Relaxed structures from a DFT study of interstitial H in amorphous In-Ga oxide (In:Ga = 3:1)

They can include metastable forms and reference structures, such as a clean host or a free molecule. Learned potentials proposed many of the starting structures, and made any amorphous part.

A periodic cell (Ga18HIn54O108, charge +1), relaxed in r2SCAN:
181
Lattice="13.272 0 0 0 13.272 0 0 0 13.272" pbc="T T T"
O 8.684 7.372 0.056
O 5.893 2.368 0.207
O 8.433 4.792 0.314
O 9.244 9.87 0.273
O 5.192 12.894 0.273
O 3.241 2.204 0.434
O 3.688 5.119 0.384
O 11.452 2.708 0.503
O 1.118 6.928 0.511
In 12.178 0.53 0.828
O 5.85 7.194 0.827
O 3.533 10.44 0.768
Ga 12.721 10.666 0.973
In 9.534 11.786 0.989
Ga 7.444 6.226 1.082
In 12.748 4.195 1.212
O 11.287 5.752 1.245
O 6.369 10.309 1.22
In 6.935 0.731 1.311
In 12.554 7.553 1.305
In 4.66 3.553 1.421
In 9.655 2.774 1.521
O 1.528 3.973 1.626
Ga 9.14 8.636 1.648
In 4.917 8.927 1.927
O 11.341 11.316 2.013
In 4.158 12.093 1.974
In 2.002 1.863 2.089
In 2.333 5.978 2.1
O 6.32 4.827 2.204
O 0.046 9.428 2.217
O 10.82 8.174 2.341
O 0.252 0.738 2.429
O 10.647 1.04 2.465
O 7.99 1.994 2.636
O 8.444 6.915 2.566
O 3.168 7.925 2.619
O 8.334 12.358 2.62
H 5.667 5.361 2.719
Ga 10.154 6.059 2.703
O 5.724 0.054 2.912
O 9.38 4.36 2.895
O 2.889 0.104 3.094
O 3.726 2.785 3.097
O 12.263 3.703 3.131
O 0.492 6.647 3.13
O 8.317 9.409 3.172
In 6.923 11.001 3.313
O 3.941 5.403 3.488
O 4.836 10.687 3.45
In 7.585 3.753 3.731
O 5.917 7.969 3.657
In 1.498 8.687 3.736
In 11.619 10.069 3.693
In 12.14 1.799 3.849
O 2.033 10.755 3.902
In 9.13 0.4 4.011
In 1.054 12.667 4.061
Ga 7.697 7.911 4.19
In 4.754 1.306 4.262
In 12.902 5.126 4.447
O 10.851 6.154 4.445
Ga 3.575 3.976 4.707
In 4.41 7.061 4.747
O 5.91 3.17 4.809
O 12.52 11.782 4.77
O 1.633 4.369 4.935
O 0.508 1.188 4.98
O 13.116 9.1 5.093
In 3.632 11.329 5.137
O 10.753 1.05 5.187
O 7.875 6.135 5.165
O 10.402 9.286 5.152
O 7.713 1.049 5.397
O 9.716 11.952 5.425
O 2.567 7.745 5.493
O 3.337 2.325 5.646
O 9.032 3.631 5.599
Ga 9.557 5.378 5.58
O 7.106 11.062 5.571
O 4.658 13.078 5.776
O 12.239 3.533 5.934
O 7.96 8.668 5.931
In 11.523 7.777 5.974
Ga 9.035 10.296 6
Ga 11.327 12.612 6.109
In 1.093 2.649 6.246
O 3.911 5.192 6.222
O 13.063 6.339 6.229
Ga 0.265 10.543 6.236
O 1.645 11.88 6.231
In 1.88 5.866 6.486
O 4.27 10.024 6.534
In 6.707 12.919 6.468
In 7.253 2.836 6.59
O 5.503 7.45 6.553
In 10.485 2.346 6.845
Ga 7.019 6.439 6.846
In 6.242 9.445 6.871
O 10.356 6.111 7.072
O 12.173 11.275 7.283
O 6.548 4.685 7.398
O 11.515 0.594 7.534
In 3.914 1.327 7.469
In 2.982 8.759 7.475
O 5.987 1.505 7.618
In 12.268 4.913 7.672
O 1.099 9.676 7.75
O 1.048 4.212 7.755
Ga 4.737 4.658 7.842
O 1.755 1.392 7.886
O 9.332 10.415 7.898
O 11.394 8.529 7.966
O 8.691 2.274 8.101
O 1.927 7.014 8.197
In 1.563 12.571 8.176
O 7.789 7.054 8.393
O 3.843 3.21 8.464
O 11.096 3.479 8.501
Ga 11.15 10.352 8.543
O 7.057 12.515 8.467
O 3.598 12.732 8.545
O 6.022 10.085 8.841
In 9.87 7.103 8.939
In 0.135 8.109 8.857
O 4.847 5.828 9.264
O 12.175 6.337 9.267
In 7.176 1.323 9.427
In 1.917 3.116 9.36
O 3.733 8.564 9.425
In 11.72 0.394 9.537
In 5.244 11.99 9.516
In 8.637 11.564 9.554
O 10.798 11.74 9.801
In 9.592 3.532 9.873
In 3.023 6.615 10.007
O 0.418 12.543 9.97
O 0.095 1.984 10.147
In 6.823 6.035 10.057
O 12.38 9.584 10.105
Ga 5.286 9.081 10.216
O 7.576 3.199 10.394
O 8.946 5.714 10.425
O 8.512 0.142 10.499
O 5.61 0.481 10.642
O 1.953 4.865 10.646
O 9.837 8.538 10.585
O 1.018 7.475 10.738
O 10.612 1.643 10.835
O 6.463 7.939 11.039
O 2.799 2.241 11.128
In 13.063 5.771 11.085
O 7.639 10.657 11.156
O 11.062 4.426 11.278
O 4.859 10.683 11.296
In 1.334 0.695 11.391
In 0.025 10.993 11.353
Ga 11.438 8.672 11.47
O 1.889 10.115 11.677
In 12.18 2.728 11.762
O 6.076 5.224 11.923
O 3.711 7.401 11.925
In 8.204 8.826 11.885
O 2.927 12.804 11.947
Ga 9.325 0.66 12.029
In 4.388 1.103 12.201
O 11.704 7.027 12.229
Ga 3.307 11.072 12.329
In 7.263 3.512 12.389
In 9.957 5.798 12.432
O 0.199 4.344 12.518
In 1.889 8.251 12.472
In 2.235 3.799 12.577
In 6.471 11.418 12.705
Ga 4.896 6.333 12.782
O 12.412 9.496 12.826
O 10.653 12.989 12.939
O 0.371 1.578 12.958
O 8.683 2.077 13.042
O 0.078 12.036 13.213
O 7.975 12.801 13.208

A periodic cell (Ga18HIn54O108, charge +1), relaxed in HSE06:
181
Lattice="13.272 0 0 0 13.272 0 0 0 13.272" pbc="T T T"
O 8.707 7.406 0.053
O 5.886 2.386 0.201
O 8.422 4.84 0.256
O 9.21 9.898 0.298
O 5.181 12.895 0.253
O 3.232 2.21 0.428
O 3.687 5.108 0.392
O 11.469 2.696 0.509
O 1.106 6.938 0.546
In 12.205 0.487 0.824
O 5.856 7.18 0.827
O 3.547 10.476 0.788
Ga 12.713 10.631 0.961
In 9.539 11.796 1.016
Ga 7.468 6.252 1.065
In 12.738 4.194 1.202
O 6.342 10.314 1.232
In 6.891 0.735 1.289
O 11.33 5.794 1.304
In 4.651 3.552 1.421
In 9.673 2.65 1.5
In 12.6 7.55 1.458
O 1.513 3.98 1.608
Ga 9.19 8.633 1.654
In 4.92 8.927 1.944
O 11.37 11.331 2.006
In 4.174 12.102 1.987
In 2.006 1.868 2.083
In 2.33 5.984 2.108
O 6.333 4.79 2.205
O 0.116 9.454 2.223
O 10.888 8.348 2.345
O 0.268 0.746 2.42
O 10.673 0.99 2.471
O 8.007 1.909 2.616
O 8.507 6.876 2.55
O 3.17 7.937 2.622
H 5.712 5.339 2.727
Ga 10.124 5.901 2.701
O 8.354 12.302 2.667
O 9.363 4.236 2.837
O 5.693 0.101 2.886
O 2.883 0.108 3.086
O 3.707 2.8 3.092
O 12.281 3.692 3.129
O 0.512 6.648 3.169
O 8.296 9.357 3.161
In 6.939 10.96 3.324
O 3.908 5.41 3.501
O 4.856 10.705 3.467
In 7.592 3.647 3.699
O 5.913 7.941 3.655
In 11.629 10.078 3.691
In 12.146 1.787 3.833
In 1.532 8.721 3.761
In 9.142 0.356 4.032
O 2.055 10.778 3.954
In 1.065 12.678 4.075
Ga 7.695 7.897 4.2
In 4.724 1.317 4.255
O 10.828 6.113 4.419
In 12.886 5.114 4.453
Ga 3.522 3.987 4.706
O 5.942 3.12 4.795
In 4.405 7.053 4.753
O 12.533 11.793 4.773
O 0.516 1.205 4.967
O 1.607 4.371 4.957
O 13.125 9.115 5.088
O 10.763 1.055 5.18
O 7.887 6.176 5.182
O 10.42 9.297 5.168
In 3.657 11.343 5.157
O 7.76 1.043 5.422
O 9.728 11.949 5.445
O 2.574 7.743 5.499
O 3.336 2.337 5.643
O 9.019 3.65 5.59
Ga 9.545 5.394 5.599
O 7.095 11.086 5.58
O 4.665 13.095 5.765
O 12.238 3.536 5.942
O 7.941 8.708 5.925
In 11.531 7.793 5.983
Ga 9.044 10.297 6.019
Ga 11.34 12.611 6.114
O 3.887 5.196 6.223
O 13.046 6.339 6.218
In 1.069 2.655 6.254
Ga 0.268 10.546 6.252
O 1.635 11.885 6.271
In 1.864 5.876 6.491
O 5.503 7.465 6.539
O 4.255 10.013 6.535
In 6.708 12.94 6.468
In 7.258 2.839 6.586
In 10.472 2.338 6.836
Ga 7.001 6.444 6.845
In 6.23 9.465 6.865
O 10.358 6.144 7.065
O 12.16 11.262 7.28
O 6.529 4.686 7.357
O 11.514 0.598 7.533
In 3.922 1.362 7.466
In 2.976 8.755 7.486
O 5.988 1.52 7.614
In 12.261 4.913 7.666
O 1.086 9.63 7.739
O 1.035 4.214 7.758
Ga 4.731 4.669 7.834
O 1.763 1.418 7.881
O 9.324 10.415 7.915
O 11.387 8.523 7.982
O 8.683 2.271 8.092
O 1.936 7.008 8.203
In 1.586 12.617 8.184
O 7.778 7.057 8.384
O 3.833 3.228 8.463
O 11.05 3.508 8.464
Ga 11.144 10.352 8.547
O 7.054 12.534 8.465
O 3.613 12.766 8.532
O 5.995 10.119 8.827
In 9.848 7.122 8.926
In 0.132 8.095 8.864
O 4.854 5.838 9.253
O 12.202 6.319 9.255
In 7.175 1.33 9.425
In 1.916 3.132 9.362
O 3.746 8.557 9.426
In 11.727 0.377 9.527
In 5.243 12.022 9.518
In 8.63 11.58 9.554
O 10.785 11.749 9.785
In 9.59 3.515 9.867
In 3.033 6.615 10.007
O 0.432 12.531 9.963
O 0.09 1.982 10.139
In 6.811 6.09 10.063
O 12.388 9.585 10.105
Ga 5.289 9.117 10.211
O 7.601 3.176 10.409
O 8.935 5.731 10.391
O 8.485 0.14 10.514
O 5.586 0.517 10.623
O 9.842 8.539 10.589
O 1.964 4.868 10.653
O 1.012 7.462 10.741
O 10.623 1.612 10.82
O 6.479 7.985 11.029
O 2.781 2.248 11.132
In 13.059 5.759 11.078
O 7.638 10.675 11.163
O 11.022 4.384 11.279
O 4.86 10.708 11.295
In 0.061 10.968 11.349
In 1.329 0.701 11.373
Ga 11.454 8.65 11.462
O 1.905 10.093 11.719
In 12.166 2.708 11.76
O 6.065 5.233 11.896
O 3.69 7.37 11.937
In 8.226 8.859 11.89
O 2.912 12.804 11.927
Ga 9.322 0.661 12.023
In 4.368 1.1 12.19
O 11.674 6.984 12.166
Ga 3.313 11.082 12.346
In 7.255 3.528 12.383
In 9.925 5.815 12.362
O 0.187 4.327 12.501
In 1.869 8.219 12.472
In 2.226 3.804 12.577
In 6.478 11.414 12.725
Ga 4.891 6.319 12.791
O 12.425 9.475 12.807
O 0.342 1.543 12.927
O 8.679 2.09 13.018
O 10.628 13.013 12.973
O 0.057 12.005 13.195
O 7.963 12.801 13.246

A periodic cell (Ga18HIn54O108, charge -1), relaxed in r2SCAN:
181
Lattice="13.272 0 0 0 13.272 0 0 0 13.272" pbc="T T T"
O 5.837 2.359 0.033
O 8.702 7.41 0.114
O 7.873 12.87 0.228
O 8.581 4.819 0.259
O 5.008 12.888 0.282
O 3.271 2.36 0.423
O 3.718 5.2 0.43
O 9.034 9.956 0.399
O 11.511 2.7 0.51
O 1.09 7.059 0.465
O 3.132 10.357 0.55
In 12.184 0.404 0.848
O 5.981 7.231 0.83
Ga 12.857 10.698 0.93
In 9.527 11.838 1.093
In 12.671 4.308 1.17
Ga 7.456 6.075 1.191
O 5.985 10.386 1.208
In 12.52 7.64 1.342
In 6.603 0.835 1.418
O 11.274 5.853 1.37
In 9.678 2.614 1.454
O 1.442 4.122 1.46
In 1.684 1.961 1.696
In 4.606 3.609 1.651
Ga 9.105 8.587 1.678
O 6.475 4.645 1.905
O 11.509 11.46 1.912
In 4.244 11.64 1.888
In 2.304 6.019 2.005
In 5.122 8.64 2.166
O 0.19 9.461 2.155
O 10.861 8.545 2.286
O 0.317 0.591 2.445
O 10.759 0.958 2.432
O 8.174 1.67 2.585
O 8.558 6.794 2.619
O 3.188 7.833 2.658
O 5.626 2.238 2.826
Ga 10.066 5.716 2.764
O 9.347 4.059 2.947
O 7.916 9.194 3.027
O 8.749 11.928 3.013
O 5.81 12.819 2.958
O 12.344 3.707 3.125
O 0.473 6.626 3.142
O 3.01 2.446 3.172
In 7.333 3.446 3.441
O 3.719 5.09 3.446
In 6.899 11.023 3.392
O 3.038 12.725 3.38
In 11.585 10.154 3.626
O 4.798 10.314 3.572
In 12.16 1.777 3.788
O 5.906 7.495 3.751
In 1.456 8.532 3.803
In 4.46 1.003 4.028
In 9.155 0.37 4.082
In 1.064 12.721 4.165
Ga 7.665 7.798 4.253
In 12.843 5.151 4.5
O 10.803 6.114 4.452
O 1.769 10.482 4.478
Ga 3.128 3.714 4.579
O 12.479 11.858 4.709
In 4.349 6.713 4.807
O 0.527 1.306 4.978
H 6.559 3.841 4.977
O 12.945 9.063 5.017
O 10.278 9.411 5.092
In 3.621 11.307 5.108
O 10.79 1.095 5.196
O 1.439 4.22 5.178
O 7.66 1.213 5.326
O 7.932 6.212 5.324
O 2.544 7.594 5.503
O 4.005 2.438 5.562
O 7.119 11.149 5.623
Ga 9.553 5.404 5.684
O 9.192 3.668 5.841
O 9.674 12.127 5.805
O 4.667 13.059 5.794
In 11.443 7.879 5.948
O 7.874 8.742 5.921
O 12.099 3.66 6.022
Ga 8.986 10.386 6.063
Ga 0.417 10.531 6.09
Ga 11.423 12.659 6.145
O 3.819 5.175 6.271
O 13.012 6.388 6.271
O 1.592 12.103 6.276
In 6.708 13.055 6.438
In 0.604 2.611 6.525
In 7.372 2.949 6.63
In 1.807 5.803 6.615
O 5.4 7.495 6.601
O 4.237 10.15 6.66
In 10.511 2.377 6.9
Ga 6.962 6.542 6.9
In 6.191 9.511 6.88
O 10.327 6.247 7.141
O 12.254 11.264 7.216
In 3.965 1.434 7.399
O 6.539 4.761 7.434
In 3.054 8.674 7.41
O 11.878 0.757 7.473
O 6.049 1.642 7.621
O 1.157 9.62 7.606
In 12.145 5.087 7.801
O 1.783 1.534 7.881
O 0.885 4.265 7.924
Ga 4.72 4.723 7.86
O 11.392 8.581 7.952
O 9.292 10.297 7.976
O 8.745 2.232 8.175
In 1.572 12.712 8.194
O 1.953 7.027 8.271
O 7.688 7.23 8.428
O 7.075 12.616 8.438
O 3.84 3.268 8.483
Ga 11.165 10.421 8.47
O 3.604 12.893 8.54
O 11.117 3.515 8.585
In 9.753 7.343 8.921
In 0.185 8.198 8.86
O 6.114 10.195 8.858
O 4.835 5.873 9.303
In 1.954 3.229 9.409
O 12.237 6.478 9.39
O 3.831 8.63 9.386
In 11.754 0.471 9.499
In 7.178 1.383 9.469
In 8.588 11.578 9.537
In 5.237 12.083 9.467
O 10.755 11.87 9.635
In 9.556 3.601 9.902
O 0.402 12.64 9.95
In 6.801 6.112 10.083
In 3.072 6.776 10.097
O 12.341 9.665 10.05
O 0.085 2.042 10.218
Ga 5.346 9.193 10.217
O 7.553 3.285 10.41
O 8.938 5.842 10.35
O 8.415 0.111 10.595
O 5.593 0.54 10.62
O 2.02 5.007 10.694
O 9.824 8.61 10.674
O 10.623 1.627 10.821
O 1.095 7.673 10.821
O 6.476 8.028 11.062
O 2.759 2.351 11.151
In 13.209 5.96 11.176
O 7.652 10.724 11.217
O 10.957 4.446 11.309
O 4.876 10.794 11.264
In 0.061 11.036 11.274
In 1.309 0.786 11.428
O 1.936 10.203 11.391
Ga 11.476 8.714 11.452
In 12.123 2.803 11.761
O 2.94 12.925 11.791
O 6.106 5.31 11.935
Ga 9.34 0.69 12.016
O 3.755 7.5 12.018
In 8.177 8.891 11.986
In 4.391 1.212 12.181
Ga 3.265 11.196 12.185
In 9.916 5.914 12.349
O 11.71 7.094 12.298
O 0.165 4.373 12.448
In 7.247 3.577 12.451
In 2.296 3.965 12.571
In 2.024 8.522 12.625
In 6.468 11.53 12.727
Ga 4.942 6.39 12.845
O 12.443 9.604 12.754
O 8.755 2.16 12.923
O 10.603 12.976 12.937
O 0.449 1.596 13.119
O 0.16 12.088 13.121

A periodic cell (Ga18HIn54O108, charge -1), relaxed in HSE06:
181
Lattice="13.272 0 0 0 13.272 0 0 0 13.272" pbc="T T T"
O 5.835 2.35 0.028
O 8.713 7.436 0.096
O 8.55 4.86 0.206
O 7.851 12.853 0.237
O 5.002 12.877 0.266
O 3.26 2.356 0.41
O 3.713 5.181 0.439
O 9.021 9.971 0.404
O 11.512 2.697 0.5
O 1.09 7.085 0.483
O 3.141 10.39 0.559
O 5.969 7.219 0.835
In 12.197 0.399 0.862
Ga 12.802 10.674 0.934
In 9.511 11.842 1.106
In 12.661 4.29 1.161
Ga 7.453 6.077 1.18
O 5.974 10.371 1.208
In 6.607 0.824 1.418
O 1.43 4.136 1.436
O 11.317 5.857 1.401
In 12.551 7.623 1.431
In 9.695 2.562 1.462
In 4.614 3.578 1.621
In 1.68 1.977 1.695
Ga 9.111 8.591 1.669
O 6.469 4.633 1.881
O 11.476 11.435 1.939
In 4.247 11.642 1.889
In 2.309 6.023 2.01
In 5.12 8.636 2.17
O 0.178 9.469 2.176
O 10.863 8.547 2.288
O 10.784 0.959 2.446
O 0.331 0.604 2.46
O 8.176 1.655 2.595
O 8.558 6.791 2.6
O 3.179 7.85 2.64
O 5.627 2.227 2.818
Ga 10.064 5.713 2.752
O 9.343 4.053 2.889
O 5.792 12.815 2.939
O 7.923 9.198 3.025
O 8.71 11.959 3.005
O 3.026 2.477 3.141
O 12.386 3.688 3.127
O 0.492 6.636 3.16
In 7.338 3.442 3.399
In 6.892 11.025 3.398
O 3.034 12.728 3.396
O 3.708 5.124 3.462
In 11.593 10.142 3.648
O 4.803 10.323 3.565
In 12.17 1.772 3.805
O 5.898 7.507 3.758
In 1.476 8.548 3.819
In 4.449 1.005 4.018
In 9.158 0.362 4.101
In 1.067 12.722 4.189
Ga 7.66 7.811 4.253
O 10.809 6.088 4.439
In 12.841 5.144 4.497
O 1.78 10.489 4.504
Ga 3.133 3.729 4.564
O 12.494 11.849 4.723
In 4.353 6.717 4.822
H 6.607 3.837 4.949
O 0.525 1.298 4.999
O 12.958 9.06 5.029
O 10.297 9.393 5.115
In 3.636 11.308 5.099
O 10.795 1.091 5.2
O 1.448 4.235 5.173
O 7.957 6.236 5.326
O 7.68 1.191 5.353
O 3.955 2.419 5.548
O 2.554 7.595 5.506
O 7.107 11.161 5.625
Ga 9.567 5.411 5.687
O 9.685 12.105 5.766
O 4.674 13.06 5.775
O 9.216 3.676 5.857
O 7.865 8.77 5.91
O 12.126 3.646 6.033
In 11.466 7.883 5.978
Ga 8.99 10.382 6.065
Ga 0.41 10.534 6.11
Ga 11.417 12.643 6.152
O 3.815 5.179 6.275
O 13.013 6.373 6.261
O 1.567 12.098 6.314
In 6.696 13.053 6.445
In 0.653 2.64 6.503
In 7.401 2.935 6.619
In 1.811 5.815 6.612
O 5.418 7.491 6.587
O 4.23 10.117 6.623
In 10.527 2.374 6.906
Ga 6.959 6.522 6.889
In 6.183 9.511 6.87
O 10.344 6.256 7.14
O 12.227 11.238 7.217
In 3.978 1.453 7.399
O 6.532 4.742 7.385
In 3.039 8.685 7.419
O 11.81 0.721 7.501
O 6.056 1.649 7.61
O 1.14 9.588 7.608
In 12.162 5.078 7.798
O 1.788 1.553 7.881
O 0.905 4.267 7.918
Ga 4.728 4.721 7.853
O 11.372 8.566 7.983
O 9.287 10.326 7.98
O 8.746 2.239 8.175
In 1.59 12.751 8.209
O 1.972 7.025 8.269
O 7.677 7.222 8.411
O 7.077 12.629 8.444
O 3.841 3.274 8.479
Ga 11.156 10.41 8.486
O 3.621 12.908 8.516
O 11.1 3.537 8.573
O 6.075 10.221 8.833
In 9.722 7.354 8.902
In 0.196 8.187 8.878
O 4.852 5.874 9.289
In 1.964 3.24 9.41
O 12.311 6.447 9.38
O 3.839 8.623 9.384
In 11.754 0.438 9.515
In 7.18 1.387 9.464
In 8.59 11.598 9.548
In 5.24 12.11 9.471
O 10.754 11.846 9.666
In 9.54 3.601 9.88
O 0.412 12.634 9.957
In 6.79 6.159 10.096
In 3.091 6.771 10.09
O 12.36 9.654 10.058
O 0.079 2.038 10.232
Ga 5.345 9.223 10.206
O 8.922 5.859 10.319
O 7.569 3.258 10.427
O 8.409 0.122 10.604
O 5.573 0.573 10.596
O 2.039 5.009 10.704
O 9.824 8.608 10.663
O 10.639 1.594 10.826
O 1.123 7.671 10.823
O 6.489 8.068 11.045
O 2.748 2.359 11.15
In 13.241 5.973 11.183
O 7.638 10.733 11.213
O 10.882 4.403 11.318
O 4.867 10.816 11.254
In 0.063 11.027 11.287
In 1.302 0.806 11.436
Ga 11.477 8.697 11.443
O 1.931 10.205 11.431
In 12.101 2.809 11.747
O 2.923 12.937 11.784
O 6.093 5.309 11.918
Ga 9.342 0.704 12.019
O 3.751 7.474 12.022
In 8.195 8.914 11.978
In 4.387 1.206 12.178
O 11.696 7.061 12.242
Ga 3.265 11.216 12.196
In 9.891 5.929 12.299
In 7.244 3.575 12.449
O 0.149 4.369 12.427
In 2.285 3.962 12.571
In 2.036 8.511 12.619
O 12.416 9.601 12.746
In 6.463 11.511 12.744
O 8.739 2.153 12.95
Ga 4.933 6.367 12.856
O 10.58 13.006 12.989
O 0.453 1.582 13.137
O 0.113 12.066 13.135

A periodic cell (Ga18In54O108), relaxed in r2SCAN:
180
Lattice="13.272 0 0 0 13.272 0 0 0 13.272" pbc="T T T"
O 8.751 7.441 0.104
O 5.923 2.398 0.166
O 8.524 4.868 0.219
O 7.947 12.929 0.212
O 5.095 12.941 0.347
O 1.123 7.007 0.441
O 9.082 9.989 0.381
O 3.375 2.376 0.475
O 11.607 2.66 0.478
O 3.779 5.185 0.461
O 3.26 10.33 0.609
In 12.29 0.39 0.812
O 5.995 7.244 0.792
Ga 12.88 10.665 0.902
In 9.589 11.869 1.088
In 12.733 4.284 1.152
Ga 7.471 6.116 1.211
O 6.067 10.443 1.228
O 11.329 5.837 1.302
In 12.556 7.623 1.295
In 9.786 2.535 1.413
In 6.685 0.859 1.476
O 1.498 4.092 1.461
In 1.784 1.953 1.735
Ga 9.155 8.62 1.655
In 4.704 3.652 1.778
O 11.545 11.416 1.905
In 4.276 11.707 1.91
In 2.33 5.998 1.996
O 6.55 4.753 2.117
In 5.084 8.701 2.081
O 0.243 9.417 2.094
O 10.903 8.502 2.283
O 0.398 0.58 2.439
O 10.835 0.888 2.379
O 8.285 1.66 2.601
O 8.601 6.82 2.601
Ga 10.128 5.776 2.695
O 3.212 7.813 2.678
O 9.501 4.073 2.814
O 8.011 9.227 3.035
O 8.751 11.948 2.989
O 5.858 12.889 3.001
O 5.804 2.404 3.083
O 12.405 3.657 3.097
O 0.487 6.597 3.118
O 3.133 2.455 3.209
O 3.747 5.09 3.438
In 6.917 11.012 3.356
O 3.087 12.766 3.418
In 7.588 3.484 3.46
In 11.592 10.14 3.616
O 4.814 10.358 3.553
O 5.902 7.6 3.696
In 12.184 1.728 3.754
In 1.451 8.527 3.773
In 9.128 0.331 4.126
In 4.558 1.034 4.093
Ga 7.666 7.82 4.21
In 1.086 12.697 4.158
O 10.798 6.088 4.424
O 1.763 10.49 4.437
In 12.851 5.116 4.462
Ga 3.197 3.742 4.645
In 4.331 6.778 4.72
O 12.477 11.858 4.698
O 0.509 1.264 4.993
O 12.944 9.046 4.988
O 10.281 9.406 5.084
In 3.621 11.304 5.101
O 10.762 1.11 5.161
O 1.442 4.166 5.166
O 7.87 6.179 5.22
O 7.564 1.2 5.332
O 8.9 3.634 5.503
O 2.522 7.596 5.479
O 4.145 2.486 5.616
Ga 9.493 5.367 5.597
O 7.133 11.123 5.616
O 9.669 12.127 5.808
O 4.659 13.051 5.847
In 11.429 7.842 5.9
O 7.879 8.699 5.922
O 12.033 3.638 5.982
Ga 8.987 10.364 6.057
Ga 0.422 10.503 6.077
Ga 11.433 12.632 6.139
O 3.787 5.174 6.187
O 12.993 6.356 6.232
O 1.612 12.061 6.279
In 0.574 2.585 6.522
In 6.69 12.993 6.481
In 1.786 5.787 6.572
O 5.378 7.479 6.552
O 4.236 10.131 6.64
In 7.326 2.848 6.711
In 10.48 2.358 6.846
Ga 6.932 6.511 6.822
In 6.187 9.484 6.864
O 10.27 6.146 7.082
O 6.459 4.69 7.186
O 12.256 11.227 7.197
O 11.86 0.744 7.447
In 3.957 1.41 7.416
In 3.061 8.645 7.39
O 1.154 9.573 7.581
O 6.034 1.572 7.725
Ga 4.687 4.7 7.772
In 12.129 5.061 7.758
O 1.789 1.501 7.857
O 0.86 4.229 7.904
O 11.37 8.515 7.912
O 9.307 10.277 7.962
O 8.764 2.215 8.115
O 1.967 6.981 8.237
In 1.607 12.679 8.192
O 7.691 7.102 8.371
O 3.819 3.268 8.452
O 11.08 3.497 8.528
Ga 11.182 10.367 8.451
O 7.098 12.576 8.473
O 3.622 12.895 8.617
In 0.189 8.142 8.822
O 6.101 10.161 8.848
In 9.753 7.281 8.888
O 4.88 5.851 9.204
In 1.958 3.201 9.41
O 12.226 6.437 9.352
O 3.829 8.593 9.374
In 11.784 0.434 9.478
In 7.207 1.323 9.519
In 8.638 11.546 9.54
In 5.257 12.05 9.514
O 10.804 11.825 9.628
In 9.608 3.58 9.934
O 0.439 12.615 9.949
In 3.105 6.712 10.047
O 12.365 9.621 10.004
In 6.81 6.102 10.076
O 0.156 2.016 10.202
Ga 5.341 9.161 10.215
O 8.957 5.805 10.348
O 7.593 3.239 10.384
O 8.522 0.101 10.567
O 9.82 8.595 10.625
O 5.687 0.455 10.75
O 2.062 4.966 10.682
O 10.687 1.63 10.791
O 1.103 7.615 10.77
O 6.512 8.013 11.036
In 13.203 5.91 11.141
O 2.834 2.323 11.16
O 7.666 10.736 11.213
O 11.021 4.442 11.312
O 4.899 10.754 11.286
In 0.067 11.003 11.251
In 1.389 0.747 11.42
Ga 11.472 8.694 11.407
O 1.949 10.177 11.445
In 12.2 2.782 11.74
O 6.066 5.252 11.877
O 3.004 12.892 11.875
Ga 9.401 0.687 12.013
O 3.78 7.455 11.97
In 8.199 8.904 11.978
Ga 3.298 11.147 12.232
In 4.442 1.215 12.251
In 9.937 5.909 12.347
O 11.732 7.084 12.254
In 7.274 3.569 12.422
O 0.23 4.352 12.435
In 2.022 8.434 12.549
In 2.367 3.938 12.582
O 12.427 9.6 12.711
In 6.517 11.59 12.722
Ga 4.961 6.362 12.827
O 8.846 2.207 12.868
O 10.677 12.982 12.917
O 0.561 1.579 13.115
O 0.204 12.053 13.106
